Relaxed structures: La3TaO7

In La3TaO7, one O atom in 28 (site 6 of 7) was replaced by N or Cl. All runs used one cell of 44 atoms, in which the atoms and the lattice relaxed.

La3TaO7 (P-1), relaxed in HSE06:
{"group": "P-1", "cell": {"a": 6.656, "b": 6.731, "c": 7.848, "alpha": 73.12, "beta": 89.93, "gamma": 83.32}, "sites": [["La", "2i", 0.2556, 0.4647, 0.387], ["La", "2i", 0.2568, 0.4727, 0.8805], ["La", "2i", 0.456, 0.9924, 0.2503], ["O", "2i", 0.0607, 0.9834, 0.2547], ["O", "2i", 0.0777, 0.6883, 0.0657], ["O", "2i", 0.0782, 0.6868, 0.5896], ["O", "2i", 0.2801, 0.0677, 0.5105], ["O", "2i", 0.2808, 0.0662, 0.9561], ["O", "2i", 0.4376, 0.3531, 0.1623], ["O", "2i", 0.4499, 0.3659, 0.6587], ["Ta", "1a", 0, 0, 0], ["Ta", "1b", 0, 0, 0.5]]}

La3TaO7 (P-1), relaxed in PBEsol:
{"group": "P-1", "cell": {"a": 6.62, "b": 6.683, "c": 7.828, "alpha": 73.02, "beta": 89.94, "gamma": 83.28}, "sites": [["La", "2i", 0.2541, 0.4669, 0.3863], ["La", "2i", 0.2566, 0.4724, 0.8805], ["La", "2i", 0.4555, 0.9923, 0.2508], ["O", "2i", 0.0624, 0.9819, 0.255], ["O", "2i", 0.0789, 0.6857, 0.0661], ["O", "2i", 0.0793, 0.6845, 0.5906], ["O", "2i", 0.2816, 0.0702, 0.5105], ["O", "2i", 0.2824, 0.0685, 0.955], ["O", "2i", 0.4378, 0.354, 0.1624], ["O", "2i", 0.4493, 0.367, 0.6582], ["Ta", "1a", 0, 0, 0], ["Ta", "1b", 0, 0, 0.5]]}

La3TaO7 (P-1), relaxed in r2SCAN:
{"group": "P-1", "cell": {"a": 6.676, "b": 6.736, "c": 7.867, "alpha": 73.07, "beta": 89.94, "gamma": 83.23}, "sites": [["La", "2i", 0.2541, 0.4673, 0.3861], ["La", "2i", 0.2564, 0.4737, 0.8802], ["La", "2i", 0.4563, 0.9923, 0.2507], ["O", "2i", 0.0604, 0.9835, 0.2546], ["O", "2i", 0.0784, 0.6876, 0.0665], ["O", "2i", 0.0789, 0.6864, 0.5895], ["O", "2i", 0.2797, 0.068, 0.5109], ["O", "2i", 0.2804, 0.0663, 0.9556], ["O", "2i", 0.4377, 0.3535, 0.1622], ["O", "2i", 0.4496, 0.3666, 0.6586], ["Ta", "1a", 0, 0, 0], ["Ta", "1b", 0, 0, 0.5]]}

La3TaO7 (P-1), relaxed in r2SCAN0:
{"group": "P-1", "cell": {"a": 6.651, "b": 6.717, "c": 7.834, "alpha": 73.1, "beta": 89.94, "gamma": 83.23}, "sites": [["La", "2i", 0.2544, 0.4671, 0.3862], ["La", "2i", 0.2566, 0.4736, 0.8802], ["La", "2i", 0.4564, 0.9923, 0.2507], ["O", "2i", 0.0605, 0.9839, 0.2545], ["O", "2i", 0.0781, 0.6886, 0.0665], ["O", "2i", 0.0788, 0.6874, 0.5889], ["O", "2i", 0.2791, 0.0675, 0.5107], ["O", "2i", 0.2798, 0.0658, 0.956], ["O", "2i", 0.4376, 0.3536, 0.1622], ["O", "2i", 0.4494, 0.3664, 0.6586], ["Ta", "1a", 0, 0, 0], ["Ta", "1b", 0, 0, 0.5]]}

N substituting for O (site 6 of 7) in La3TaO7 (P-1), 1 in 28, spin-polarized, relaxed in HSE06:
44
Lattice="0.7874 4.3762 -7.5121 5.8766 -6.6763 -0.0047 -7.4732 -6.6593 -0.0048" pbc="T T T"
O -1.926 -2.646 -7.194
O 4.747 -2.637 -7.186
O 0.277 -4.223 -7.027
O 1.066 2.448 -7.012
La -2.095 -5.162 -6.625
La -1.247 1.5 -6.62
N 2.415 -6.291 -6.269
O 3.211 0.434 -6.291
O -0.426 -8.46 -5.619
O 0.368 -1.812 -5.603
La 3.026 -1.782 -5.637
La -3.621 -1.743 -5.64
O 3.347 -3.973 -4.977
O -3.313 -3.904 -4.967
La -5.4 -4.962 -4.62
La 1.236 -4.97 -4.553
O -1.098 -5.919 -4.417
O -0.263 0.752 -4.423
O -2.735 -8.298 -3.843
Ta -0.809 -7.817 -3.77
O -1.924 -1.623 -3.817
Ta -0.005 -1.142 -3.756
O 1.1 -7.35 -3.658
O 1.916 -0.682 -3.679
O -0.547 -9.716 -3.125
O 0.266 -3.025 -3.071
La -2.088 -3.97 -2.897
La 4.584 -3.997 -2.929
O -4.179 -5.002 -2.589
O 2.49 -5.009 -2.555
La -3.833 -7.188 -1.89
O -1.194 -7.159 -1.917
La 2.836 -7.198 -1.876
O -0.397 -0.466 -1.914
O -3.996 -9.391 -1.224
O -3.217 -2.723 -1.202
La 0.467 -10.472 -0.948
La 1.303 -3.787 -0.891
O -1.868 -11.398 -0.521
O -1.054 -4.735 -0.518
O -5.553 -6.325 -0.35
O 1.13 -6.327 -0.328
Ta -1.592 -13.322 -0.014
Ta -0.794 -6.677 -0.01

N substituting for O (site 6 of 7) in La3TaO7 (P-1), 1 in 28, spin-polarized, relaxed in PBEsol:
44
Lattice="0.7883 4.3268 -7.4798 5.8414 -6.6198 -0.0201 -7.4372 -6.6107 -0.0157" pbc="T T T"
O -1.923 -2.658 -7.172
O 4.708 -2.638 -7.162
O 0.288 -4.222 -7.004
O 1.066 2.398 -6.986
La -2.079 -5.138 -6.617
La -1.248 1.468 -6.592
N 2.4 -6.259 -6.258
O 3.199 0.432 -6.265
O -0.413 -8.419 -5.615
O 0.375 -1.814 -5.587
La 3.007 -1.773 -5.618
La -3.6 -1.735 -5.625
O 3.33 -3.956 -4.966
O -3.296 -3.876 -4.958
La -5.389 -4.917 -4.619
La 1.225 -4.934 -4.567
O -1.105 -5.872 -4.427
O -0.267 0.755 -4.418
O -2.736 -8.259 -3.846
Ta -0.807 -7.767 -3.774
O -1.924 -1.634 -3.804
O 1.102 -7.284 -3.66
Ta -0.005 -1.139 -3.745
O 1.918 -0.662 -3.669
O -0.545 -9.664 -3.126
O 0.27 -3.015 -3.053
La -2.064 -3.956 -2.885
La 4.566 -3.986 -2.921
O -4.155 -4.962 -2.6
O 2.471 -4.967 -2.564
La -3.811 -7.137 -1.904
O -1.197 -7.101 -1.927
La 2.82 -7.143 -1.888
O -0.41 -0.444 -1.914
O -3.982 -9.329 -1.239
O -3.204 -2.715 -1.203
La 0.463 -10.394 -0.958
La 1.293 -3.758 -0.898
O -1.869 -11.288 -0.534
O -1.06 -4.685 -0.533
O -5.516 -6.27 -0.374
O 1.133 -6.262 -0.346
Ta -1.593 -13.218 -0.039
Ta -0.793 -6.623 -0.023

N substituting for O (site 6 of 7) in La3TaO7 (P-1), 1 in 28, spin-polarized, relaxed in r2SCAN:
44
Lattice="0.7966 4.3721 -7.5242 5.8891 -6.6746 -0.0132 -7.5012 -6.6683 -0.0075" pbc="T T T"
O -1.926 -2.659 -7.208
O 4.764 -2.637 -7.202
O 0.287 -4.235 -7.033
O 1.077 2.442 -7.022
La -2.1 -5.181 -6.64
La -1.248 1.487 -6.629
N 2.421 -6.3 -6.287
O 3.224 0.436 -6.303
La -3.628 -1.75 -5.651
O -0.433 -8.47 -5.639
O 0.368 -1.816 -5.616
La 3.038 -1.784 -5.648
O 3.356 -3.981 -4.993
O -3.324 -3.913 -4.979
La -5.428 -4.956 -4.637
La 1.231 -4.962 -4.58
O -1.112 -5.926 -4.43
O -0.268 0.752 -4.433
O -2.747 -8.311 -3.859
Ta -0.815 -7.827 -3.786
O -1.927 -1.632 -3.827
Ta -0.004 -1.145 -3.764
O 1.096 -7.355 -3.669
O 1.92 -0.68 -3.683
O -0.551 -9.731 -3.143
O 0.27 -3.03 -3.077
La -2.087 -3.989 -2.898
La 4.603 -4.015 -2.933
O -4.192 -5.005 -2.6
O 2.493 -5.007 -2.569
La -3.85 -7.196 -1.902
O -1.197 -7.172 -1.924
La 2.837 -7.2 -1.89
O -0.399 -0.462 -1.92
O -4.017 -9.403 -1.232
O -3.23 -2.73 -1.204
La 0.461 -10.469 -0.96
La 1.303 -3.781 -0.9
O -1.886 -11.399 -0.533
O -1.068 -4.738 -0.53
O -5.577 -6.335 -0.361
O 1.126 -6.329 -0.338
Ta -1.608 -13.329 -0.026
Ta -0.801 -6.681 -0.016

N substituting for O (site 6 of 7) in La3TaO7 (P-1), 1 in 28, spin-polarized, relaxed in r2SCAN0:
44
Lattice="0.7925 4.3675 -7.4977 5.8671 -6.6606 -0.0083 -7.4714 -6.6527 -0.0034" pbc="T T T"
O -1.917 -2.643 -7.179
O 4.749 -2.627 -7.175
O 0.282 -4.213 -7.006
O 1.072 2.449 -6.997
La -2.094 -5.163 -6.609
La -1.24 1.494 -6.606
N 2.413 -6.278 -6.26
O 3.209 0.437 -6.281
O -0.429 -8.445 -5.611
O 0.37 -1.81 -5.592
La 3.026 -1.777 -5.625
La -3.617 -1.747 -5.626
O 3.347 -3.966 -4.97
O -3.306 -3.908 -4.954
La -5.4 -4.946 -4.615
La 1.228 -4.946 -4.554
O -1.102 -5.916 -4.406
O -0.265 0.746 -4.414
O -2.731 -8.284 -3.838
Ta -0.812 -7.806 -3.765
O -1.916 -1.622 -3.813
O 1.089 -7.34 -3.652
Ta -0.005 -1.14 -3.749
O 1.909 -0.681 -3.669
O -0.549 -9.699 -3.128
O 0.267 -3.016 -3.067
La -2.083 -3.977 -2.887
La 4.582 -4.001 -2.921
O -4.18 -4.995 -2.583
O 2.481 -4.995 -2.556
La -3.836 -7.179 -1.888
O -1.194 -7.154 -1.912
La 2.826 -7.183 -1.879
O -0.398 -0.463 -1.911
O -3.999 -9.381 -1.222
O -3.216 -2.721 -1.199
La 0.459 -10.445 -0.953
La 1.299 -3.774 -0.894
O -1.876 -11.382 -0.524
O -1.061 -4.733 -0.519
O -5.558 -6.32 -0.35
O 1.118 -6.317 -0.33
Ta -1.6 -13.298 -0.017
Ta -0.798 -6.666 -0.009

Cl substituting for O (site 6 of 7) in La3TaO7 (P-1), 1 in 28, spin-polarized, relaxed in HSE06:
44
Lattice="0.9429 4.5426 -7.4952 5.7646 -6.7555 -0.0357 -7.6061 -6.9794 0.096" pbc="T T T"
Ta -0.867 -9.11 -7.419
Ta -0.029 -2.249 -7.45
O 4.804 -2.576 -7.223
O 0.197 -4.241 -7.143
O -1.915 -2.639 -7.004
O 1.163 2.49 -6.903
La -1.013 1.742 -6.61
La -2.03 -5.441 -6.536
Cl 2.224 -6.4 -6.383
O 3.397 0.482 -6.337
La 3.114 -1.707 -5.673
O -0.543 -8.598 -5.58
O 0.517 -2.07 -5.47
La -3.715 -2.194 -5.395
O 3.332 -3.914 -4.987
O -3.2 -4.287 -4.772
La 1.075 -4.465 -4.603
La -5.458 -5.322 -4.479
O -0.193 0.733 -4.483
O -0.833 -6.024 -4.317
O -1.93 -1.413 -3.974
O -2.862 -8.483 -3.713
Ta -0.997 -7.984 -3.708
Ta -0.046 -1.097 -3.735
O 1.937 -0.66 -3.676
O -0.862 -10.296 -3.364
O 0.905 -8.226 -3.209
O 0.12 -3.033 -2.952
La 4.543 -4.061 -2.938
O 2.301 -5.052 -2.64
La -2.069 -4.486 -2.626
O -4.291 -5.186 -2.369
La 2.753 -7.27 -1.956
O -1.517 -6.978 -1.861
O -0.401 -0.452 -1.937
La -4.033 -7.463 -1.715
La 0.39 -10.015 -1.437
O -3.057 -2.787 -1.243
O -4.108 -9.753 -1.132
La 1.293 -3.763 -0.869
O -2.04 -11.814 -0.51
O 0.976 -6.597 -0.33
O -1.081 -4.82 -0.262
O -5.696 -7.076 -0.11

Cl substituting for O (site 6 of 7) in La3TaO7 (P-1), 1 in 28, spin-polarized, relaxed in PBEsol:
44
Lattice="0.8797 4.4677 -7.4822 5.7665 -6.6943 -0.0172 -7.5205 -6.841 0.0564" pbc="T T T"
Ta -0.034 -2.255 -7.451
O 4.756 -2.536 -7.204
O 0.218 -4.255 -6.997
O -1.928 -2.639 -7.013
O 1.139 2.478 -6.88
La -2.01 -5.349 -6.56
La -1.028 1.725 -6.616
Cl 2.269 -6.343 -6.354
O 3.335 0.461 -6.307
O -0.555 -8.351 -5.633
La 3.079 -1.709 -5.643
O 0.511 -2.043 -5.456
La -3.758 -2.159 -5.434
O 3.327 -3.906 -4.984
O -3.204 -4.226 -4.81
La 1.073 -4.443 -4.6
La -5.423 -5.224 -4.499
O -0.261 0.693 -4.506
O -0.863 -5.927 -4.268
O -1.946 -1.629 -3.88
O -2.828 -8.38 -3.742
Ta -0.956 -7.866 -3.748
Ta -0.052 -1.117 -3.736
O 1.914 -0.654 -3.635
O -0.811 -10.108 -3.403
O 0.935 -8.119 -3.241
La 4.519 -4.037 -2.928
O 0.176 -3.004 -2.91
La -2.08 -4.173 -2.712
O 2.312 -4.998 -2.64
O -4.255 -5.053 -2.396
O -0.445 -0.391 -1.952
La 2.745 -7.182 -1.941
O -1.332 -7.219 -1.823
La -3.929 -7.323 -1.747
La 0.348 -9.931 -1.381
O -4.03 -9.594 -1.153
O -3.104 -2.703 -1.2
La 1.286 -3.769 -0.853
O -1.848 -11.528 -0.621
O -1.094 -4.75 -0.375
O 1.038 -6.424 -0.319
O -5.596 -6.893 -0.175
Ta -1.72 -13.404 -0.003

Cl substituting for O (site 6 of 7) in La3TaO7 (P-1), 1 in 28, spin-polarized, relaxed in r2SCAN:
44
Lattice="0.928 4.5269 -7.508 5.7885 -6.7613 -0.039 -7.6071 -6.9592 0.0785" pbc="T T T"
Ta -0.035 -2.254 -7.472
O 4.818 -2.563 -7.245
O 0.209 -4.252 -7.144
O -1.923 -2.656 -7.022
O 1.163 2.491 -6.912
La -2.018 -5.442 -6.565
La -1.021 1.741 -6.627
Cl 2.247 -6.42 -6.391
O 3.401 0.47 -6.349
La 3.118 -1.718 -5.682
O -0.556 -8.55 -5.623
O 0.506 -2.072 -5.483
La -3.74 -2.208 -5.412
O 3.346 -3.929 -5.007
O -3.198 -4.299 -4.791
La 1.077 -4.473 -4.626
La -5.466 -5.318 -4.51
O -0.216 0.712 -4.502
O -0.832 -6.022 -4.325
O -1.943 -1.478 -3.964
O -2.855 -8.479 -3.74
Ta -0.987 -7.975 -3.74
Ta -0.054 -1.113 -3.746
O 1.932 -0.678 -3.673
O -0.843 -10.289 -3.425
O 0.907 -8.225 -3.232
La 4.565 -4.088 -2.95
O 0.126 -3.036 -2.946
O 2.311 -5.057 -2.659
La -2.071 -4.443 -2.646
O -4.299 -5.176 -2.384
La 2.755 -7.275 -1.966
O -1.482 -7.015 -1.867
O -0.412 -0.43 -1.948
La -4.022 -7.458 -1.736
La 0.371 -10.045 -1.438
O -4.089 -9.75 -1.152
O -3.081 -2.78 -1.239
La 1.297 -3.774 -0.873
O -1.949 -11.758 -0.569
O 0.992 -6.565 -0.337
O -1.085 -4.808 -0.276
O -5.688 -7.053 -0.13
Ta -1.782 -13.614 0.036

Cl substituting for O (site 6 of 7) in La3TaO7 (P-1), 1 in 28, spin-polarized, relaxed in r2SCAN0:
44
Lattice="0.9371 4.518 -7.4797 5.7649 -6.7358 -0.0413 -7.594 -6.9482 0.0874" pbc="T T T"
Ta -0.855 -9.076 -7.427
Ta -0.032 -2.247 -7.439
O 4.808 -2.553 -7.218
O 0.207 -4.234 -7.121
O -1.908 -2.652 -6.994
O 1.161 2.497 -6.898
La -1.014 1.738 -6.597
La -2.016 -5.428 -6.528
Cl 2.238 -6.393 -6.372
O 3.39 0.477 -6.325
La 3.111 -1.71 -5.661
O -0.538 -8.558 -5.593
O 0.507 -2.064 -5.463
La -3.722 -2.197 -5.386
O 3.338 -3.914 -4.985
O -3.193 -4.284 -4.764
La 1.073 -4.457 -4.607
La -5.451 -5.302 -4.481
O -0.199 0.719 -4.479
O -0.827 -6 -4.314
O -1.928 -1.439 -3.959
O -2.855 -8.451 -3.718
Ta -0.992 -7.96 -3.712
Ta -0.051 -1.103 -3.73
O 1.925 -0.673 -3.665
O -0.854 -10.253 -3.385
O 0.91 -8.199 -3.226
La 4.549 -4.075 -2.935
O 0.12 -3.017 -2.943
O 2.296 -5.037 -2.644
La -2.064 -4.455 -2.629
O -4.292 -5.165 -2.371
La 2.745 -7.249 -1.961
O -1.505 -6.957 -1.861
O -0.41 -0.431 -1.941
La -4.022 -7.439 -1.723
La 0.378 -9.999 -1.434
O -3.065 -2.778 -1.234
O -4.089 -9.727 -1.141
La 1.295 -3.752 -0.873
O -1.983 -11.751 -0.539
O 0.974 -6.574 -0.334
O -1.077 -4.805 -0.262
O -5.684 -7.045 -0.124
